Relaxed structures: Y2ZrN2S2

In Y2ZrN2S2, every Y atom was replaced by La or Lu. Each began in the structure of Y2ZrN2S2, and the atoms and the lattice relaxed within its symmetry.

Lu2ZrN2S2 (P-6m2), held on the lattice of Y2ZrN2S2, relaxed in PBE (VASP):
{"group": "P-6m2", "cell": {"a": 3.611, "c": 11.717}, "sites": [["Lu", "2h", "1/3", "2/3", 0.1286], ["N", "1a", 0, 0, 0], ["N", "1f", "2/3", "1/3", 0.5], ["S", "2g", 0, 0, 0.2687], ["Zr", "1b", 0, 0, 0.5]]}
